Relaxed structures from a DFT study of acetylacetone (enol) adsorbed on amorphous SiO2 with 4.1 F per nm²

They can include metastable forms and reference structures, such as a clean host or a free molecule. Learned potentials proposed many of the starting structures, and made any amorphous part.

A slab (C5F6H14O56Si29), relaxed in r2SCAN+rVV10 with the first 34 atoms held:
110
Lattice="12.0481 0 0 -0.1842 12.0409 0 0 0 31" pbc="T T F"
H 6.495 8.504 5
H 1.397 2.37 5.221
H 5.891 4.253 5.189
H 11.44 11.547 5.236
O 0.269 11.591 5.618
O 0.771 2.226 5.933
O 8.161 3.645 6.092
H 10.633 4.226 6.212
Si 6.606 3.958 6.436
Si 6.571 8.685 6.449
Si 0.771 0.764 6.654
O 7.192 10.182 6.744
H 2.94 4.14 6.884
Si 9.444 3.98 7.027
O 5.941 2.668 7.147
O 7.549 7.546 7.092
O 5.076 8.57 7.086
O 2.237 0.405 7.21
O 6.488 5.182 7.481
O 9.145 0.083 7.704
O 11.695 0.874 7.784
O 9.067 5.368 7.81
O 3.884 10.753 7.875
O 9.703 2.679 7.951
Si 7.654 6.183 7.968
Si 7.948 10.878 8
Si 3.326 0.06 8.346
Si 10.2 1.178 8.301
Si 4.285 9.267 8.312
O 8.806 9.659 8.647
O 2.967 8.441 8.835
O 6.863 11.426 9.101
O 5.329 9.28 9.562
O 2.308 11.819 9.685
Si 3.016 4.298 8.327
O 3.011 5.893 8.458
O 4.47 1.164 8.658
Si 5.359 2.515 8.662
O 4.383 3.748 8.988
O 1.803 3.59 9.138
O 7.318 6.445 9.526
Si 2.853 7.021 9.57
O 6.537 2.617 9.783
O 10.353 1.105 9.902
Si 9.178 9.476 10.223
O 1.41 6.788 10.281
O 11.731 3.303 10.544
O 10.656 10.021 10.504
O 4.133 7.036 10.574
Si 1.303 3.317 10.655
O 9.01 7.96 10.735
Si 7.103 11.497 10.709
O 9.044 3.188 10.751
Si 10.46 2.381 10.904
Si 4.98 8.387 10.919
Si 7.613 2.444 10.976
Si 7.669 7.074 10.966
Si 1.996 0.286 11.13
O 7.965 0.869 11.055
O 8.143 10.347 11.1
O 1.925 1.913 11.198
O 0.317 11.799 11.358
O 6.421 7.963 11.515
O 1.722 4.571 11.626
Si 1.2 6.112 11.744
O 5.851 11.368 11.735
Si 11.399 10.605 11.811
O 4.012 9.257 11.881
O 8.02 5.941 12.055
O 2.743 11.614 12.253
O 10.729 1.845 12.395
O 11.738 6.09 12.363
O 0.203 9.347 12.363
O 7.107 2.809 12.473
H 4.643 3.98 12.731
O 1.942 7.197 12.717
O 10.353 11.268 12.878
O 4.111 3.131 12.971
O 5.079 5.409 12.964
Si 3.36 10.282 12.951
Si 1.139 8.477 13.358
Si 5.898 11.386 13.375
Si 10.269 0.728 13.454
Si 8.57 5.667 13.528
F 9.206 4.222 13.574
Si 7.374 1.93 13.819
O 8.752 1.079 13.864
H 1.738 2.21 13.879
Si 11.339 6.468 13.905
O 2.27 9.504 13.876
F 7.107 10.5 13.856
O 4.536 10.758 13.942
O 6.206 0.83 13.958
C 4.454 5.667 14.021
O 9.747 6.688 13.959
C 3.434 3.466 14.051
H 5.223 7.662 14.065
O 0.103 7.785 14.409
C 2.547 2.404 14.589
C 3.566 4.715 14.608
F 7.447 5.759 14.609
F 11.166 0.879 14.738
H 3.11 1.475 14.701
C 4.665 6.983 14.707
F 11.742 5.269 14.842
H 3.717 7.433 15.003
F 7.281 2.889 15.052
H 2.11 2.692 15.543
H 3.017 4.962 15.506
H 5.245 6.819 15.619

A slab (C5F6H14O56Si29), relaxed in r2SCAN+rVV10 with the first 34 atoms held:
110
Lattice="12.0481 0 0 -0.1842 12.0409 0 0 0 31" pbc="T T F"
H 6.495 8.504 5
H 1.397 2.37 5.221
H 5.891 4.253 5.189
H 11.44 11.547 5.236
O 0.269 11.591 5.618
O 0.771 2.226 5.933
O 8.161 3.645 6.092
H 10.633 4.226 6.212
Si 6.606 3.958 6.436
Si 6.571 8.685 6.449
Si 0.771 0.764 6.654
O 7.192 10.182 6.744
H 2.94 4.14 6.884
Si 9.444 3.98 7.027
O 5.941 2.668 7.147
O 7.549 7.546 7.092
O 5.076 8.57 7.086
O 2.237 0.405 7.21
O 6.488 5.182 7.481
O 9.145 0.083 7.704
O 11.695 0.874 7.784
O 9.067 5.368 7.81
O 3.884 10.753 7.875
O 9.703 2.679 7.951
Si 7.654 6.183 7.968
Si 7.948 10.878 8
Si 3.326 0.06 8.346
Si 10.2 1.178 8.301
Si 4.285 9.267 8.312
O 8.806 9.659 8.647
O 2.967 8.441 8.835
O 6.863 11.426 9.101
O 5.329 9.28 9.562
O 2.308 11.819 9.685
Si 3.017 4.303 8.329
O 3.027 5.897 8.473
O 4.471 1.162 8.659
Si 5.358 2.514 8.66
O 4.381 3.744 8.987
O 1.8 3.604 9.145
O 7.315 6.452 9.521
Si 2.857 7.027 9.584
O 6.532 2.617 9.785
O 10.335 1.094 9.903
Si 9.186 9.476 10.22
O 1.408 6.788 10.28
O 11.722 3.276 10.527
O 10.667 10.018 10.491
O 4.128 7.048 10.602
Si 1.291 3.317 10.656
O 9.013 7.961 10.737
Si 7.106 11.49 10.709
O 9.035 3.183 10.76
Si 10.448 2.369 10.905
Si 4.966 8.415 10.932
Si 7.603 2.442 10.982
Si 7.659 7.092 10.956
Si 1.995 0.294 11.131
O 7.951 0.868 11.064
O 8.161 10.354 11.099
O 1.95 1.928 11.207
O 0.307 11.823 11.334
O 6.418 7.987 11.499
O 1.668 4.57 11.642
Si 1.165 6.117 11.74
O 5.858 11.341 11.735
O 3.958 9.316 11.814
Si 11.411 10.612 11.792
O 7.965 5.942 12.044
O 11.69 6.122 12.334
O 0.237 9.364 12.332
O 2.719 11.634 12.279
O 10.721 1.84 12.397
O 7.092 2.802 12.483
O 1.91 7.18 12.73
O 4.414 5.05 12.933
O 10.365 11.259 12.869
H 4.653 6.044 13.012
Si 3.344 10.284 12.95
Si 1.13 8.48 13.354
Si 5.899 11.358 13.375
Si 10.274 0.714 13.453
Si 8.525 5.675 13.517
F 9.175 4.236 13.567
Si 7.38 1.908 13.817
H 4.277 2.63 13.757
H 2.614 3.189 13.816
O 4.842 7.338 13.799
O 6.201 0.815 13.939
O 8.754 1.057 13.861
Si 11.29 6.499 13.878
O 9.694 6.706 13.944
O 2.266 9.495 13.883
F 7.11 10.491 13.875
O 4.529 10.748 13.936
C 4.047 4.705 14.148
C 3.596 3.297 14.286
O 0.049 7.819 14.382
F 7.373 5.742 14.57
F 11.162 0.863 14.741
F 11.701 5.299 14.811
C 4.52 6.945 14.95
F 7.279 2.857 15.059
C 4.077 5.612 15.182
H 3.521 3 15.33
H 3.869 8.706 15.943
C 4.612 7.918 16.086
H 5.592 8.398 16.062
H 3.796 5.296 16.175
H 4.453 7.446 17.054

A slab (C5F6H14O56Si29), relaxed in r2SCAN+rVV10 with the first 34 atoms held:
110
Lattice="12.0481 0 0 -0.1842 12.0409 0 0 0 31" pbc="T T F"
H 6.495 8.504 5
H 1.397 2.37 5.221
H 5.891 4.253 5.189
H 11.44 11.547 5.236
O 0.269 11.591 5.618
O 0.771 2.226 5.933
O 8.161 3.645 6.092
H 10.633 4.226 6.212
Si 6.606 3.958 6.436
Si 6.571 8.685 6.449
Si 0.771 0.764 6.654
O 7.192 10.182 6.744
H 2.94 4.14 6.884
Si 9.444 3.98 7.027
O 5.941 2.668 7.147
O 7.549 7.546 7.092
O 5.076 8.57 7.086
O 2.237 0.405 7.21
O 6.488 5.182 7.481
O 9.145 0.083 7.704
O 11.695 0.874 7.784
O 9.067 5.368 7.81
O 3.884 10.753 7.875
O 9.703 2.679 7.951
Si 7.654 6.183 7.968
Si 7.948 10.878 8
Si 3.326 0.06 8.346
Si 10.2 1.178 8.301
Si 4.285 9.267 8.312
O 8.806 9.659 8.647
O 2.967 8.441 8.835
O 6.863 11.426 9.101
O 5.329 9.28 9.562
O 2.308 11.819 9.685
Si 3.017 4.299 8.329
O 3.017 5.894 8.463
O 4.47 1.163 8.66
Si 5.36 2.515 8.662
O 4.383 3.746 8.986
O 1.805 3.597 9.149
O 7.312 6.449 9.522
Si 2.853 7.022 9.576
O 6.535 2.613 9.787
O 10.346 1.099 9.902
Si 9.18 9.472 10.222
O 1.408 6.782 10.281
O 11.732 3.284 10.546
O 10.661 10.011 10.498
O 4.126 7.043 10.586
Si 1.302 3.314 10.664
O 9.002 7.958 10.739
Si 7.105 11.492 10.709
O 9.041 3.183 10.762
Si 10.456 2.371 10.909
Si 4.966 8.403 10.921
Si 7.609 2.44 10.983
Si 7.656 7.078 10.962
Si 1.997 0.286 11.132
O 7.961 0.865 11.058
O 8.15 10.347 11.1
O 1.951 1.919 11.21
O 0.311 11.809 11.34
O 6.403 7.959 11.516
O 1.705 4.566 11.644
Si 1.187 6.11 11.745
O 5.855 11.351 11.736
O 3.978 9.289 11.841
Si 11.41 10.602 11.798
O 7.983 5.936 12.05
O 11.716 6.1 12.348
O 0.233 9.352 12.338
O 2.73 11.622 12.271
O 10.726 1.833 12.399
O 7.102 2.789 12.486
O 1.93 7.183 12.726
O 4.774 5.13 12.887
O 10.367 11.253 12.875
H 4.093 2.729 12.971
Si 3.353 10.279 12.954
H 4.975 6.536 13.348
Si 1.137 8.473 13.355
Si 5.904 11.355 13.378
Si 10.281 0.709 13.456
Si 8.541 5.661 13.522
F 9.188 4.221 13.568
Si 7.387 1.902 13.823
O 8.763 1.053 13.87
C 3.807 3.204 13.907
C 4.219 4.646 13.904
Si 11.311 6.48 13.889
O 9.715 6.689 13.948
O 2.268 9.495 13.884
F 7.115 10.477 13.86
O 4.535 10.744 13.94
O 6.215 0.804 13.954
H 2.724 3.125 14.038
O 4.907 7.315 14.025
O 0.069 7.803 14.389
F 7.397 5.734 14.582
F 11.175 0.858 14.741
H 4.269 2.677 14.745
F 11.719 5.285 14.829
F 7.286 2.854 15.062
C 3.967 5.442 15.063
C 4.342 6.763 15.079
H 3.503 5.002 15.934
H 3.611 8.557 15.942
C 4.173 7.67 16.241
H 5.156 8.015 16.573
H 3.667 7.174 17.066

A slab (C5F6H14O56Si29), relaxed in r2SCAN+rVV10 with the first 34 atoms held:
110
Lattice="12.0481 0 0 -0.1842 12.0409 0 0 0 31" pbc="T T F"
H 6.495 8.504 5
H 1.397 2.37 5.221
H 5.891 4.253 5.189
H 11.44 11.547 5.236
O 0.269 11.591 5.618
O 0.771 2.226 5.933
O 8.161 3.645 6.092
H 10.633 4.226 6.212
Si 6.606 3.958 6.436
Si 6.571 8.685 6.449
Si 0.771 0.764 6.654
O 7.192 10.182 6.744
H 2.94 4.14 6.884
Si 9.444 3.98 7.027
O 5.941 2.668 7.147
O 7.549 7.546 7.092
O 5.076 8.57 7.086
O 2.237 0.405 7.21
O 6.488 5.182 7.481
O 9.145 0.083 7.704
O 11.695 0.874 7.784
O 9.067 5.368 7.81
O 3.884 10.753 7.875
O 9.703 2.679 7.951
Si 7.654 6.183 7.968
Si 7.948 10.878 8
Si 3.326 0.06 8.346
Si 10.2 1.178 8.301
Si 4.285 9.267 8.312
O 8.806 9.659 8.647
O 2.967 8.441 8.835
O 6.863 11.426 9.101
O 5.329 9.28 9.562
O 2.308 11.819 9.685
Si 3.022 4.307 8.327
O 3.046 5.9 8.461
O 4.471 1.162 8.661
Si 5.357 2.512 8.656
O 4.381 3.741 8.996
O 1.804 3.612 9.142
O 7.321 6.444 9.524
Si 2.863 7.025 9.577
O 6.536 2.618 9.779
O 10.348 1.11 9.904
Si 9.186 9.475 10.219
O 1.407 6.766 10.258
O 11.736 3.301 10.539
O 10.661 10.037 10.486
O 4.126 7.045 10.599
Si 1.305 3.329 10.657
O 9.021 7.959 10.732
Si 7.107 11.486 10.708
O 9.042 3.187 10.769
Si 10.465 2.384 10.907
Si 4.965 8.408 10.942
Si 7.616 2.433 10.963
Si 7.66 7.096 10.959
Si 1.999 0.296 11.131
O 7.965 0.864 11.056
O 8.158 10.349 11.1
O 1.96 1.934 11.2
O 0.309 11.831 11.338
O 6.429 8.004 11.488
O 1.722 4.576 11.64
Si 1.187 6.121 11.733
O 5.86 11.359 11.736
O 3.954 9.339 11.794
Si 11.401 10.627 11.791
O 7.972 5.952 12.053
O 11.72 6.091 12.343
O 0.204 9.371 12.342
O 2.727 11.649 12.278
O 10.742 1.859 12.399
O 7.053 2.797 12.453
H 5.322 4.114 12.561
O 1.917 7.219 12.689
O 5.029 4.952 12.943
Si 3.349 10.291 12.946
O 10.354 11.283 12.863
H 3.42 2.887 13.183
Si 1.128 8.495 13.342
Si 5.901 11.361 13.376
Si 10.281 0.736 13.451
Si 8.521 5.704 13.534
F 9.133 4.246 13.588
O 8.76 1.1 13.847
Si 7.375 1.92 13.805
O 4.843 7.604 13.828
O 6.21 0.82 13.941
Si 11.313 6.485 13.88
O 9.72 6.71 13.934
O 2.253 9.52 13.868
F 7.121 10.505 13.869
O 4.527 10.769 13.934
C 4.202 4.711 13.972
C 3.75 3.3 14.14
O 0.077 7.803 14.381
H 4.568 2.675 14.508
F 7.394 5.809 14.606
F 11.156 0.876 14.747
F 11.707 5.29 14.827
C 3.836 5.699 14.822
C 4.287 7.08 14.788
H 2.93 3.231 14.851
F 7.245 2.892 15.026
H 3.198 5.406 15.647
H 4.329 8.903 15.918
C 4.025 7.869 16.052
H 2.967 7.825 16.323
H 4.581 7.424 16.882
